Relaxed structures: Cs2SnCl4Br2

In Cs2SnCl4Br2, one Cl atom in 16 was replaced by O, Te or I. All runs used one cell of 36 atoms, in which the atoms and the lattice relaxed.

Cs2SnCl4Br2 (I4/mmm), relaxed in HSE06:
{"group": "I4/mmm", "cell": {"a": 7.728, "c": 10.651}, "sites": [["Br", "4e", 0, 0, 0.2443], ["Cl", "8h", 0.2246, 0.2246, 0], ["Cs", "4d", 0, 0.5, 0.25], ["Sn", "2a", 0, 0, 0]]}

O substituting for Cl in Cs2SnCl4Br2 (I4/mmm), 1 in 16, spin-polarized, relaxed in HSE06:
36
Lattice="7.785 -7.785 0 -7.6826 -7.6826 -0.0213 7.7192 -0.0658 -10.6246" pbc="T T T"
Cl 9.51 -9.54 -10.599
Sn 7.774 -7.798 -10.613
Cl 6.032 -6.061 -10.599
Cl 6.04 -9.531 -10.537
Cl 5.994 -1.793 -10.533
Br 0.316 -7.471 -8.172
Cs 11.685 -7.799 -7.959
Br 7.831 -7.74 -8.007
Br 3.833 -3.954 -7.951
Cs 7.773 -3.886 -7.959
Br 3.929 -11.642 -7.897
Cs 7.761 -11.548 -7.897
Cs 4.023 -7.81 -7.897
Cl 5.633 -2.154 -5.432
Cl 2.211 -13.36 -5.276
Cl 5.684 -13.361 -5.298
Sn 3.941 -11.63 -5.29
Cl 2.21 -9.888 -5.298
Cl 5.679 -9.893 -5.314
Cl 2.165 -5.621 -5.268
Cl 5.637 -5.623 -5.342
Sn 3.902 -3.885 -5.342
Cl 2.163 -2.15 -5.342
Br 3.969 -11.602 -2.689
Br 7.728 -7.844 -2.718
Br 3.951 -3.835 -2.744
Cs 0.118 -11.706 -2.561
Br 0.002 -7.784 -2.582
Cs -3.919 -7.668 -2.561
Cs 3.888 -7.729 -2.649
Cs 0.058 -3.898 -2.649
O 1.452 -14.12 -0.704
Sn 7.778 -7.794 -0.082
Cl 5.984 -6.088 -0.034
Cl 1.787 -5.999 -0.042
Cl 1.698 -1.803 -0.034

O substituting for Cl in Cs2SnCl4Br2 (I4/mmm), 1 in 16, spin-polarized, relaxed in PBEsol:
36
Lattice="7.5901 -7.5901 0 -7.4582 -7.4582 -0.0035 7.5218 -0.0684 -10.2876" pbc="T T T"
Sn 7.595 -7.586 -10.26
Cl 13.293 -5.962 -10.284
Cl 9.22 -1.889 -10.284
Cl 5.859 -9.323 -10.191
Cl 9.339 -9.331 -10.242
Cl 5.85 -5.843 -10.242
Cl 5.8 -1.791 -10.242
Br 0.325 -7.267 -7.785
Br 3.751 -3.84 -7.772
Br 3.875 -11.307 -7.695
Cs 11.393 -7.598 -7.693
Br 7.65 -7.532 -7.653
Cs 7.584 -3.789 -7.693
Cs 7.584 -11.233 -7.632
Cs 3.949 -7.598 -7.632
Cl 5.552 -5.521 -5.16
Sn 3.814 -3.778 -5.162
Cl 2.071 -2.039 -5.16
Cl 5.549 -2.043 -5.243
Cl 2.142 -13.04 -5.096
Cl 5.625 -13.041 -5.103
Sn 3.875 -11.307 -5.09
Cl 2.141 -9.557 -5.103
Cl 5.622 -9.559 -5.093
Cl 2.072 -5.519 -5.099
Br 7.541 -7.64 -2.782
Br 0.026 -7.565 -2.564
Br 3.852 -3.74 -2.565
Cs 0.139 -11.399 -2.474
Br 3.896 -11.286 -2.492
Cs -3.808 -7.452 -2.474
Cs 3.794 -7.514 -2.544
Cs 0.078 -3.797 -2.544
O 1.362 -13.82 -0.97
Sn 7.587 -7.595 -0.043
Cl 1.811 -5.781 -0.014

O substituting for Cl in Cs2SnCl4Br2 (I4/mmm), 1 in 16, spin-polarized, relaxed in r2SCAN:
36
Lattice="7.6681 -7.6681 0 -7.5832 -7.5832 -0.0034 7.6233 -0.0448 -10.3929" pbc="T T T"
Cl 9.421 -9.408 -10.367
Sn 7.677 -7.66 -10.378
Cl 5.93 -5.916 -10.367
Cl 5.888 -1.781 -10.358
Cl 5.935 -9.402 -10.34
Br 0.241 -7.429 -7.868
Br 3.88 -11.457 -7.776
Cs 7.655 -11.403 -7.756
Cs 3.935 -7.683 -7.756
Cs 11.517 -7.672 -7.781
Br 7.707 -7.631 -7.767
Br 3.802 -3.868 -7.829
Cs 7.666 -3.82 -7.781
Cl 5.585 -2.084 -5.261
Cl 2.145 -13.193 -5.168
Cl 5.631 -13.195 -5.172
Sn 3.882 -11.456 -5.166
Cl 2.143 -9.707 -5.172
Cl 5.627 -9.71 -5.172
Cl 2.103 -5.566 -5.174
Cl 5.588 -5.567 -5.213
Sn 3.846 -3.824 -5.211
Cl 2.103 -2.081 -5.213
Br 7.667 -7.671 -2.702
Br 3.895 -11.442 -2.559
Br 0.022 -7.647 -2.587
Cs 3.844 -7.62 -2.589
Cs 0.05 -3.826 -2.589
Br 3.871 -3.799 -2.607
Cs 0.097 -11.508 -2.508
Cs -3.839 -7.572 -2.508
O 1.433 -13.904 -0.635
Sn 7.66 -7.677 -0.048
Cl 5.861 -5.96 -0.006
Cl 1.793 -5.877 -0.01
Cl 1.709 -1.808 -0.006

Te substituting for Cl in Cs2SnCl4Br2 (I4/mmm), 1 in 16, spin-polarized, relaxed in HSE06:
{"group": "Imm2", "cell": {"a": 11.19, "b": 21.397, "c": 10.821}, "sites": [["Br", "4d", 0, 0.1238, 0.0067], ["Br", "4d", 0, 0.1267, 0.4926], ["Br", "4d", 0, 0.3705, 0.4981], ["Br", "4d", 0, 0.3781, 0.0032], ["Cl", "2a", 0, 0, 0.7778], ["Cl", "2b", 0, 0.5, 0.2299], ["Cl", "2b", 0, 0.5, 0.7769], ["Cl", "4c", 0.2192, 0.5, 0.0038], ["Cl", "4c", 0.224, 0, 0.9908], ["Cl", "4d", 0, 0.2469, 0.7218], ["Cl", "4d", 0, 0.2502, 0.2696], ["Cl", "8e", 0.2198, 0.2487, 0.4966], ["Cs", "8e", 0.2366, 0.3713, 0.7469], ["Cs", "8e", 0.2477, 0.1227, 0.7523], ["Sn", "2a", 0, 0, 0.0043], ["Sn", "2b", 0, 0.5, 0.0039], ["Sn", "4d", 0, 0.2487, 0.4947], ["Te", "2a", 0, 0, 0.2611]]}

Te substituting for Cl in Cs2SnCl4Br2 (I4/mmm), 1 in 16, spin-polarized, relaxed in PBEsol:
{"group": "Imm2", "cell": {"a": 10.893, "b": 20.661, "c": 10.502}, "sites": [["Br", "4d", 0, 0.122, 0.4883], ["Br", "4d", 0, 0.1284, 0.0079], ["Br", "4d", 0, 0.3738, 0.0026], ["Br", "4d", 0, 0.375, 0.4987], ["Cl", "2a", 0, 0, 0.7738], ["Cl", "2b", 0, 0.5, 0.237], ["Cl", "2b", 0, 0.5, 0.7688], ["Cl", "4c", 0.2258, 0.5, 0.0024], ["Cl", "4c", 0.2312, 0, 0.9937], ["Cl", "4d", 0, 0.2451, 0.7283], ["Cl", "4d", 0, 0.2512, 0.2618], ["Cl", "8e", 0.2263, 0.2485, 0.4964], ["Cs", "8e", 0.2374, 0.3722, 0.7463], ["Cs", "8e", 0.2477, 0.1226, 0.7524], ["Sn", "2a", 0, 0, 0.0086], ["Sn", "2b", 0, 0.5, 0.0034], ["Sn", "4d", 0, 0.2492, 0.494], ["Te", "2a", 0, 0, 0.2732]]}

Te substituting for Cl in Cs2SnCl4Br2 (I4/mmm), 1 in 16, spin-polarized, relaxed in r2SCAN:
{"group": "Imm2", "cell": {"a": 11.005, "b": 21.003, "c": 10.69}, "sites": [["Br", "4d", 0, 0.1245, 0.4946], ["Br", "4d", 0, 0.1267, 0.0052], ["Br", "4d", 0, 0.3734, 0.4973], ["Br", "4d", 0, 0.3754, 0.0031], ["Cl", "2a", 0, 0, 0.7734], ["Cl", "2b", 0, 0.5, 0.2333], ["Cl", "2b", 0, 0.5, 0.7729], ["Cl", "4c", 0.2236, 0.5, 0.0032], ["Cl", "4c", 0.2289, 0, 0.9906], ["Cl", "4d", 0, 0.2474, 0.7262], ["Cl", "4d", 0, 0.2498, 0.2666], ["Cl", "8e", 0.2243, 0.2489, 0.4973], ["Cs", "8e", 0.2374, 0.3715, 0.747], ["Cs", "8e", 0.2481, 0.1234, 0.7517], ["Sn", "2a", 0, 0, 0.0037], ["Sn", "2b", 0, 0.5, 0.0037], ["Sn", "4d", 0, 0.2493, 0.4954], ["Te", "2a", 0, 0, 0.2643]]}

I substituting for Cl in Cs2SnCl4Br2 (I4/mmm), 1 in 16, relaxed in HSE06:
{"group": "Imm2", "cell": {"a": 10.981, "b": 21.577, "c": 10.963}, "sites": [["Br", "4d", 0, 0.1213, 0.0073], ["Br", "4d", 0, 0.1307, 0.4964], ["Br", "4d", 0, 0.3717, 0.5009], ["Br", "4d", 0, 0.379, 0.9986], ["Cl", "2a", 0, 0, 0.2304], ["Cl", "2b", 0, 0.5, 0.2223], ["Cl", "2b", 0, 0.5, 0.7748], ["Cl", "4c", 0.2231, 0.5, 0.9979], ["Cl", "4c", 0.2244, 0, 0.0086], ["Cl", "4d", 0, 0.2502, 0.7234], ["Cl", "4d", 0, 0.2518, 0.2754], ["Cl", "8e", 0.2237, 0.2511, 0.4995], ["Cs", "8e", 0.2443, 0.3707, 0.25], ["Cs", "8e", 0.2494, 0.3758, 0.7507], ["I", "2a", 0, 0, 0.7497], ["Sn", "2a", 0, 0, 0.0072], ["Sn", "2b", 0, 0.5, 0.9986], ["Sn", "4d", 0, 0.251, 0.4996]]}

I substituting for Cl in Cs2SnCl4Br2 (I4/mmm), 1 in 16, relaxed in PBEsol:
{"group": "Imm2", "cell": {"a": 10.675, "b": 20.905, "c": 10.657}, "sites": [["Br", "4d", 0, 0.1253, 0.0066], ["Br", "4d", 0, 0.1269, 0.4967], ["Br", "4d", 0, 0.3751, 0.9987], ["Br", "4d", 0, 0.3756, 0.5009], ["Cl", "2a", 0, 0, 0.2369], ["Cl", "2b", 0, 0.5, 0.2296], ["Cl", "2b", 0, 0.5, 0.768], ["Cl", "4c", 0.2301, 0.5, 0.9985], ["Cl", "4c", 0.2316, 0, 0.0081], ["Cl", "4d", 0, 0.2503, 0.7305], ["Cl", "4d", 0, 0.2514, 0.2683], ["Cl", "8e", 0.2307, 0.251, 0.4997], ["Cs", "8e", 0.2444, 0.3709, 0.2502], ["Cs", "8e", 0.2495, 0.3756, 0.7505], ["I", "2a", 0, 0, 0.7425], ["Sn", "2a", 0, 0, 0.0067], ["Sn", "2b", 0, 0.5, 0.9989], ["Sn", "4d", 0, 0.2511, 0.4996]]}

I substituting for Cl in Cs2SnCl4Br2 (I4/mmm), 1 in 16, relaxed in r2SCAN:
{"group": "Imm2", "cell": {"a": 10.823, "b": 21.187, "c": 10.81}, "sites": [["Br", "4d", 0, 0.124, 0.9929], ["Br", "4d", 0, 0.1283, 0.504], ["Br", "4d", 0, 0.3742, 0.4989], ["Br", "4d", 0, 0.3764, 0.0015], ["Cl", "2a", 0, 0, 0.7656], ["Cl", "2b", 0, 0.5, 0.2293], ["Cl", "2b", 0, 0.5, 0.7736], ["Cl", "4c", 0.2272, 0.5, 0.0019], ["Cl", "4c", 0.2288, 0, 0.9915], ["Cl", "4d", 0, 0.25, 0.2725], ["Cl", "4d", 0, 0.2515, 0.7288], ["Cl", "8e", 0.2279, 0.251, 0.5003], ["Cs", "8e", 0.2443, 0.3709, 0.7498], ["Cs", "8e", 0.2494, 0.3753, 0.2494], ["I", "2a", 0, 0, 0.2544], ["Sn", "2a", 0, 0, 0.9928], ["Sn", "2b", 0, 0.5, 0.0014], ["Sn", "4d", 0, 0.251, 0.5004]]}
